Relaxed structures from a DFT study of the aqueous half-reaction [MnCl4(H2O)2]⁻ + e⁻ ⇌ [MnCl4]²⁻ + 2 H2O

They can include metastable forms and fragments. Learned potentials proposed many of the starting structures.

A dissolved species (4 Cl, 4 H, 1 Mn and 2 O atoms, charge -1, quintet), relaxed in B3LYP-D4 in a continuum of water:
11
pbc="F F F"
Mn -0.047 -0.095 -0.095
Cl -1.969 -0.948 -1.078
Cl -1.346 1.192 1.343
Cl 1.878 0.908 0.744
Cl 1.257 -1.527 -1.382
O -0.058 1.57 -1.722
O -0.008 -1.729 1.564
H -0.953 1.894 -1.914
H 0.02 -1.339 2.453
H 0.433 2.35 -1.418
H 0.793 -2.275 1.505

A dissolved species (4 Cl, 2 H, 1 Mn and 1 O atoms, charge -1, quintet), relaxed in B3LYP-D4 in a continuum of water:
8
pbc="F F F"
Mn -0.251 0.31 -0.716
Cl -1.711 -1.137 -1.746
Cl -2.003 1.318 0.372
Cl 1.52 -0.742 -1.73
Cl 0.962 2.262 -0.597
O 0.262 -0.739 1.166
H 0.027 -0.279 1.988
H 1.195 -0.992 1.263

A dissolved species (4 Cl and 1 Mn atoms, charge -1, quintet), relaxed in B3LYP-D4 in a continuum of water:
5
pbc="F F F"
Mn 0.001 0 0
Cl 0.574 1.998 0.859
Cl -1.16 -0.727 1.783
Cl 1.937 -0.392 -1.075
Cl -1.352 -0.878 -1.567

A dissolved species (4 Cl, 4 H, 1 Mn and 2 O atoms, charge -1, quintet), relaxed in B3LYP-D4 in a continuum of water:
11
pbc="F F F"
Mn -0.036 0.813 -0.115
Cl -1.18 0.215 -2.014
Cl -1.477 2.556 0.364
Cl 1.019 0.947 1.915
Cl 1.75 2.003 -1.336
O 1.081 -1.015 -0.403
O -1.487 -0.722 0.98
H 1.19 -1.227 -1.346
H -1.831 -1.376 0.351
H -1.011 -1.244 1.646
H 1.982 -0.949 -0.044

A dissolved species (4 Cl, 2 H, 1 Mn and 1 O atoms, charge -1, quintet), relaxed in B3LYP-D4 in a continuum of water:
8
pbc="F F F"
Mn -0.417 0.045 -0.534
Cl 1.266 1.122 -1.653
Cl -1.535 -1.775 0.296
Cl -1.796 0.182 -2.317
Cl -1.207 1.789 0.915
O 1.103 -0.565 0.748
H 0.805 -0.907 1.609
H 1.78 0.109 0.935

A dissolved species with 12 outer waters (4 Cl, 28 H, 1 Mn and 14 O atoms, charge -1, quintet), relaxed in B3LYP-D4 in a continuum of water:
47
pbc="F F F"
Mn 0.086 -1.455 -1.002
Cl -2.149 -1.223 -1.619
Cl -0.342 -0.046 0.889
Cl 2.304 -1.714 -0.361
Cl 0.416 -2.906 -2.757
O 0.646 0.311 -2.238
O -0.51 -3.206 0.375
H -0.061 0.986 -2.423
H -1.418 -3.109 0.701
H 1.44 0.829 -1.936
H 0.055 -3.312 1.194
O 2.794 1.775 -1.476
H 3.556 1.182 -1.394
H 2.546 2.002 -0.543
O 1.881 2.266 1.048
H 1.205 1.559 1.017
H 1.349 3.1 1.051
O -1.206 2.22 -2.763
H -1.983 1.815 -3.175
H -1.491 2.443 -1.842
O 1.317 -1.043 3.584
H 0.601 -0.675 3.037
H 2.125 -0.645 3.181
O 1.481 -0.152 -4.879
H 1.176 -0.069 -3.947
H 1.712 0.753 -5.135
O -1.727 2.676 -0.124
H -1.349 1.828 0.185
H -2.681 2.627 0.14
O 3.404 0.08 2.122
H 3.128 -0.435 1.337
H 3.071 0.978 1.928
O -4.329 2.257 0.579
H -4.204 1.3 0.794
H -4.603 2.67 1.413
O -3.791 -0.416 1.033
H -3.165 -0.461 1.773
H -3.253 -0.664 0.253
O 1.003 -3.572 2.56
H 1.188 -2.686 2.963
H 1.865 -3.893 2.255
O 0.166 4.412 0.873
H -0.114 4.777 1.727
H -0.6 3.871 0.56
O -0.415 -5.815 -0.682
H -0.682 -6.337 0.088
H -0.441 -4.884 -0.366

A dissolved species with 12 outer waters (4 Cl, 28 H, 1 Mn and 14 O atoms, charge -1, quintet), relaxed in B3LYP-D4 in a continuum of water:
47
pbc="F F F"
Mn 0.758 -0.085 -1.027
Cl -1.058 -0.867 -2.279
Cl -0.811 0.855 0.502
Cl 2.568 0.767 0.201
Cl 2.217 -1.058 -2.501
O 0.749 1.876 -2.168
O 0.769 -1.973 0.249
H -0.077 1.99 -2.7
H -0.055 -2.051 0.799
H 0.766 2.681 -1.583
H 1.496 -1.957 0.923
O -2.176 3.409 -0.902
H -3.007 3.758 -0.542
H -1.975 2.61 -0.376
O 1.733 3.451 1.776
H 1.185 3.047 2.477
H 2.101 2.669 1.319
O -1.705 2.21 -3.375
H -2.032 2.68 -2.575
H -1.971 1.285 -3.236
O 0.226 1.557 3.426
H -0.522 1.924 3.923
H -0.138 1.363 2.536
O 2.589 -1.792 2.279
H 2.912 -0.918 1.999
H 1.867 -1.594 2.928
O 0.565 4.155 -0.677
H -0.412 4.116 -0.649
H 0.863 3.974 0.244
O 0.93 -4.405 -1.021
H 0.946 -3.533 -0.556
H 1.085 -5.063 -0.326
O -1.725 -4.046 -1.661
H -1.657 -3.1 -1.889
H -0.789 -4.295 -1.462
O -1.435 -2.054 1.836
H -2.03 -2.783 1.515
H -1.829 -1.225 1.517
O 0.41 -1.263 3.865
H -0.283 -1.587 3.252
H 0.342 -0.284 3.817
O 2.893 2.318 -3.894
H 2.793 3.255 -4.115
H 2.143 2.129 -3.285
O -2.876 -4.101 0.812
H -3.827 -3.944 0.717
H -2.516 -4.101 -0.114
